Relaxed surfaces of CZr2InSb (R3m)

Miller indices refer to the conventional cell with roughly a = 3.4 Å, c = 30.2 Å. A slab's termination, or an adsorbate's site, needn't be the most stable one. Unless it was free, the lattice is the bulk crystal's, which may come from another functional.

A (0001) slab (2 C, 2 In, 2 Sb and 4 Zr atoms), relaxed in r2SCAN with the first 4 atoms held:
10
Lattice="3.3903 0 0 -1.6952 2.9361 0 0 0 32.2572" pbc="T T F"
Zr 0 0 12.31
In 0 1.957 14.69
Sb 0 1.957 17.567
Zr 1.695 0.979 19.875
Sb 0 0 7.399
Zr 0 1.957 9.832
C 1.695 0.979 11.078
C 0 0 21.118
Zr 0 1.957 22.374
In 1.695 0.979 24.831

A (10-14) slab (6 C, 6 In, 6 Sb and 12 Zr atoms), relaxed in r2SCAN with the first 10 atoms held:
30
Lattice="3.3903 0 0 0 10.8018 0 0 0 29.7253" pbc="T T F"
Sb 0 6.766 12.973
Zr 1.695 9.272 13.049
C 0 0 13.504
Zr 1.695 1.512 13.966
In 0 4.084 14.016
Sb 1.695 7.83 15.709
Zr 0 10.336 15.785
C 1.695 1.065 16.24
Zr 0 2.576 16.703
In 1.695 5.148 16.752
Sb 0 4.65 7.192
Zr 1.695 7.095 7.72
C 0 8.589 8.047
In 0 1.963 8.359
Zr 1.695 10.085 8.518
Sb 1.695 5.663 10.208
Zr 0 8.187 10.385
C 1.695 9.726 10.78
In 1.695 2.959 11.142
Zr 0 0.428 11.221
Sb 0 8.953 18.486
Zr 1.695 0.591 18.558
C 0 2.127 18.988
Zr 1.695 3.679 19.38
In 0 6.266 19.417
Zr 0 1.777 21.256
Sb 1.695 10.171 21.584
C 1.695 3.316 21.68
Zr 0 4.75 21.982
In 1.695 7.303 22.105

A (20-25) slab (8 C, 8 In, 8 Sb and 16 Zr atoms), relaxed in r2SCAN with the first 15 atoms held:
40
Lattice="3.3903 0 0 -1.6952 20.7209 0 0 0 26.7027" pbc="T T F"
C 0 0 11.412
Sb 0 6.777 11.78
Zr 1.695 1.438 12.07
Zr 1.695 9.251 12.186
In 0 3.981 12.459
C 0 10.708 12.839
Sb 0 17.484 13.206
Zr 1.695 12.145 13.497
Zr 1.695 19.958 13.612
In 0 14.688 13.886
C 1.695 0.694 14.265
Sb 1.695 7.47 14.633
Zr 0 2.131 14.923
Zr 0 9.944 15.039
In 1.695 4.674 15.312
Sb 0 16.266 7.284
Zr 1.695 18.636 8.015
In 0 13.398 8.179
C 0 20.049 8.553
Sb 1.695 6.151 8.701
Zr 0 0.729 9.244
Zr 0 8.516 9.448
In 1.695 3.371 9.528
C 1.695 9.927 9.981
Sb 1.695 16.76 10.247
Zr 0 11.402 10.582
Zr 0 19.266 10.797
In 1.695 13.975 11.024
C 1.695 11.381 15.668
Zr 0 12.896 16.296
Sb 1.695 18.317 16.431
Zr 0 20.71 16.464
In 1.695 15.472 16.629
C 0 1.45 17.131
Zr 1.695 2.823 17.639
Sb 0 8.253 17.85
Zr 1.695 10.672 17.85
In 0 5.342 18.065
C 0 12.13 18.544
Zr 1.695 13.457 18.92

A (10-17) slab (6 C, 6 In, 6 Sb and 12 Zr atoms), relaxed in r2SCAN with the first 10 atoms held:
30
Lattice="3.3903 0 0 -1.6952 12.1773 0 0 0 27.9453" pbc="T T F"
In 1.695 2.443 12.355
Zr 1.695 8.932 12.674
C 0 10.526 12.773
Zr 1.695 12.103 12.884
Sb 0 6.474 13.163
In 0 4.095 14.782
Zr 0 10.584 15.101
C 0 0 15.201
Zr 1.695 1.577 15.312
Sb 1.695 8.126 15.591
In 0.001 11.235 7.482
Sb 0 3.096 7.923
Zr 1.696 5.587 7.951
C 0 7.112 7.988
Zr 1.695 8.696 8.085
In 0 0.761 9.664
Zr 0 7.252 10.336
C 1.695 8.837 10.369
Zr 0 10.434 10.452
Sb 1.695 4.745 10.679
In 1.695 5.75 17.186
Zr 0 0.061 17.533
C 1.695 1.636 17.618
Zr 0 3.23 17.692
Sb 0 9.843 18.197
In 0 7.287 19.611
Zr 1.695 1.744 19.886
C 0 3.343 20.026
Zr 1.696 4.798 20.024
Sb 1.695 11.523 20.672

A (21-34) slab (10 C, 10 In, 10 Sb and 20 Zr atoms), relaxed in r2SCAN with the first 20 atoms held:
50
Lattice="8.9699 0 0 -1.2814 10.1756 0 0 0 25.2999" pbc="T T F"
Sb 0.641 6.698 10.794
Zr 2.563 9.036 10.824
C 5.766 0.162 11.007
Zr 7.688 1.444 11.192
In 0.641 3.851 11.212
Sb 6.407 6.86 11.892
Zr -0.641 9.197 11.922
C 2.563 0.323 12.105
Zr 4.485 1.605 12.29
In 6.407 4.013 12.31
Sb 3.204 7.021 12.99
Zr 5.126 9.358 13.02
C 8.329 0.485 13.203
Zr 1.281 1.766 13.388
In 3.204 4.174 13.408
Sb 0 7.183 14.088
Zr 1.922 9.52 14.118
C 5.126 0.646 14.301
Zr 7.048 1.928 14.486
In 0 4.336 14.506
Sb 1.575 6.344 7.172
Zr 3.263 8.721 7.608
C 5.047 9.967 7.891
Zr 8.174 0.899 7.965
In 1.161 3.512 8.021
Sb 7.489 6.377 8.2
Zr 0.112 8.715 8.685
C 1.989 9.993 8.823
In 6.993 3.612 8.962
Zr 5.129 1.166 9.09
Sb 4.08 6.503 9.233
Zr 5.79 8.832 9.69
C -1.258 10.171 9.836
Zr 1.941 1.289 10.037
In 3.782 3.744 9.99
Zr 7.697 9.682 15.302
C 1.93 0.822 15.467
Sb 5.842 7.392 15.537
Zr 3.862 2.135 15.568
In 5.727 4.558 15.725
Zr 4.48 9.837 16.257
C 7.633 1.021 16.488
Zr 0.531 2.264 16.575
In 2.465 4.655 16.649
Sb 2.588 7.588 16.715
C 4.613 1.134 17.425
Zr 1.439 10.17 17.405
In 8.343 4.89 17.634
Zr 6.36 2.323 17.657
Sb -0.285 7.84 17.737

A (21-37) slab (10 C, 10 In, 10 Sb and 20 Zr atoms), relaxed in r2SCAN with the first 17 atoms held:
50
Lattice="8.9699 0 0 -4.485 10.3951 0 0 0 25.6241" pbc="T T F"
In 3.844 3.691 11.441
C 0 0 11.626
Zr 2.563 9.082 11.582
Zr 1.922 1.295 11.676
Sb 0.641 6.754 11.799
In 0.641 3.968 12.516
C 5.766 0.277 12.701
Zr -0.641 9.358 12.657
Zr 7.688 1.571 12.75
Sb -2.563 7.031 12.874
In 6.407 4.244 13.591
Zr -3.844 9.635 13.732
C 2.563 0.553 13.776
Zr 4.485 1.847 13.825
Sb 3.204 7.307 13.949
In 3.204 4.52 14.665
Zr 1.922 9.911 14.807
Sb 4.64 5.77 7.726
Sb 0.925 6.066 7.843
In 4.213 2.967 8.396
Zr 3.258 8.344 8.427
Zr 2.371 0.404 8.533
C -3.953 9.655 8.564
In 1.155 3.306 9.145
Sb -1.758 6.152 9.106
Zr 0.122 8.484 9.516
C 1.972 9.77 9.504
Zr 8.32 0.76 9.609
In 7.035 3.476 10.25
Zr -3.176 8.779 10.519
C -1.264 10.088 10.474
Zr 5.135 0.993 10.558
Sb 3.925 6.443 10.575
C 8.331 0.812 14.818
Zr 1.265 2.152 14.818
Sb -0.231 7.634 15.15
In -0.027 4.86 15.816
Zr 7.074 2.44 15.923
Zr -1.296 10.289 15.882
C 5.132 1.156 15.999
Sb -2.995 7.952 16.584
Zr 0.035 0.052 16.846
In 5.669 5.076 16.8
C 1.876 1.467 16.939
Zr 3.728 2.717 16.952
Sb 2.478 8.334 17.578
In 2.5 5.398 17.702
C 7.814 1.615 17.881
Zr 5.992 0.557 17.999
Zr 0.594 2.863 17.961

A (10-11) slab (5 C, 5 In, 5 Sb and 10 Zr atoms), relaxed in r2SCAN with the first 10 atoms held:
25
Lattice="3.3903 0 0 -1.6952 10.1149 0 0 0 29.1461" pbc="T T F"
C 1.695 0.285 12.025
Zr 0 1.615 12.879
Sb 1.695 6.942 13.345
In 1.695 4.078 13.623
Zr 0 9.333 14.095
C 0 0.569 14.947
Zr 1.695 1.899 15.802
Sb 0 7.226 16.267
In 0 4.362 16.545
Zr 1.695 9.617 17.018
Sb 1.695 6.559 7.227
In 1.695 3.617 7.816
Zr 0 8.751 8.363
C 1.695 10.036 9.133
Zr 1.695 1.293 9.922
Sb 0 6.637 10.353
In 0 3.783 10.706
Zr 1.695 9.033 11.23
C 1.695 0.843 17.86
Zr 0 2.255 18.687
In 1.695 4.773 19.345
Sb 1.695 7.61 19.596
Zr 0 9.986 19.935
C 0 1.217 20.815
Zr 1.695 2.485 21.359

A (1 0 -1 10) slab (6 C, 6 In, 6 Sb and 12 Zr atoms), relaxed in r2SCAN with the first 12 atoms held:
30
Lattice="3.3903 0 0 0 14.0406 0 0 0 27.7309" pbc="T T F"
In 0 13.908 11.71
Sb 1.695 3.977 11.81
Zr 1.695 11.52 12.667
C 0 9.948 12.831
Zr 1.695 8.361 13.008
In 1.695 1.914 13.816
Sb 0 6.024 13.915
Zr 0 13.566 14.773
C 1.695 11.994 14.936
Zr 0 10.408 15.113
In 0 3.961 15.921
Sb 1.695 8.071 16.02
In 0 9.848 7.517
Zr 1.695 7.386 8.524
C 0 5.798 8.678
Zr 1.695 4.29 8.947
Sb 0 1.831 9.488
In 1.695 11.757 9.479
Zr 0 9.437 10.605
C 1.695 7.873 10.757
Zr 0 6.319 10.975
Zr 1.695 1.563 16.835
C 0 14.021 17.028
Zr 1.695 12.448 17.192
In 1.695 5.876 18.013
Sb 0 10.1 18.297
Zr 0 3.485 18.879
C 1.695 2.043 19.132
Zr 0 0.442 19.24
Sb 1.695 12.171 20.328

A (2 1 -3 10) slab (10 C, 10 In, 10 Sb and 20 Zr atoms), relaxed in r2SCAN with the first 18 atoms held:
50
Lattice="8.9699 0 0 1.2814 10.7255 0 0 0 25.3673" pbc="T T F"
Zr 8.329 0.527 11.049
C 7.688 9.96 11.13
Zr 5.766 8.649 11.218
In 7.048 3.271 11.617
Sb 3.844 6.355 11.667
Zr 5.126 0.91 12.091
C 4.485 10.343 12.172
Zr 2.563 9.032 12.26
In 3.844 3.654 12.659
Sb 9.611 6.738 12.708
Zr 1.922 1.293 13.132
C 0 0 13.213
Zr 8.329 9.414 13.301
In 0.641 4.037 13.701
Sb 6.407 7.12 13.75
Zr 7.688 1.676 14.174
C 5.766 0.383 14.255
Zr 5.126 9.797 14.343
Sb 7.923 4.976 7.692
Sb 4.176 5.228 7.887
Zr 10.007 10.005 8.017
Zr 6.453 7.577 8.177
C 8.23 8.893 8.163
In 7.508 2.237 8.56
Sb 1.468 5.456 9.098
C 5.151 9.148 9.06
Zr 7.023 10.519 9.053
Zr 3.295 7.865 9.209
In 4.464 2.669 9.377
Zr 2.569 0.1 10.014
C 1.924 9.545 10.03
Zr 8.993 8.237 10.217
In 1.259 2.917 10.514
Sb 7.114 5.924 10.487
In 6.402 4.454 14.689
Sb 2.994 7.557 14.976
Zr 4.506 2.097 15.167
C 2.574 0.809 15.352
Zr 1.907 10.267 15.389
In 3.128 4.78 15.943
Zr 1.175 2.444 16.175
C 8.288 1.241 16.332
Sb 9.155 8.02 16.295
Zr 7.719 10.549 16.355
In 8.934 5.162 16.756
Zr 6.92 2.79 17.142
C 5.208 1.463 17.194
Sb 5.669 8.509 17.23
Zr 3.401 0.417 17.416
In 5.865 5.609 17.685

A (21-37) slab (10 C, 10 In, 10 Sb and 20 Zr atoms), relaxed in r2SCAN with the first 18 atoms held:
50
Lattice="8.9699 0 0 -4.485 10.3951 0 0 0 25.6062" pbc="T T F"
C 5.766 0.277 10.768
Zr 7.688 1.571 10.817
Sb -2.563 7.031 10.941
In 6.407 4.244 11.658
C 2.563 0.553 11.843
Zr -3.844 9.635 11.799
Zr 4.485 1.847 11.892
Sb 3.204 7.307 12.016
In 3.204 4.52 12.732
C 8.329 0.83 12.918
Zr 1.922 9.911 12.874
Zr 1.281 2.124 12.967
Sb 0 7.584 13.09
In 0 4.797 13.807
Zr -1.281 10.187 13.949
C 5.126 1.106 13.993
Zr 7.048 2.4 14.042
Sb -3.204 7.86 14.165
Sb -1.612 6.296 7.376
Zr 0.062 8.68 7.6
Zr 8.122 0.682 7.705
C 1.862 9.948 7.707
Sb 4.183 6.45 8.391
In 6.918 3.575 8.459
Zr -3.104 8.779 8.647
C -1.225 10.096 8.65
Zr 5.137 1.065 8.773
In 3.851 3.785 9.44
Sb 0.892 6.638 9.44
Zr 2.59 9.025 9.639
C -4.464 10.369 9.641
Zr 1.951 1.238 9.741
In 0.58 3.952 10.465
Zr -0.595 9.325 10.774
In 5.764 5.099 14.83
Zr 0.004 0.091 15.11
C 1.931 1.412 15.117
Zr 3.856 2.724 15.095
Sb 2.661 8.214 15.638
Zr 5.777 0.361 16.058
C 7.644 1.746 16.134
Zr 0.541 2.96 16.075
In 2.511 5.332 16.13
Sb -0.554 8.548 16.781
In -0.636 5.617 16.917
C 4.588 1.919 17.028
Zr 2.735 0.774 17.129
Zr 6.289 3.221 17.122
Sb -3.489 8.912 17.656
In 5.33 6 17.923
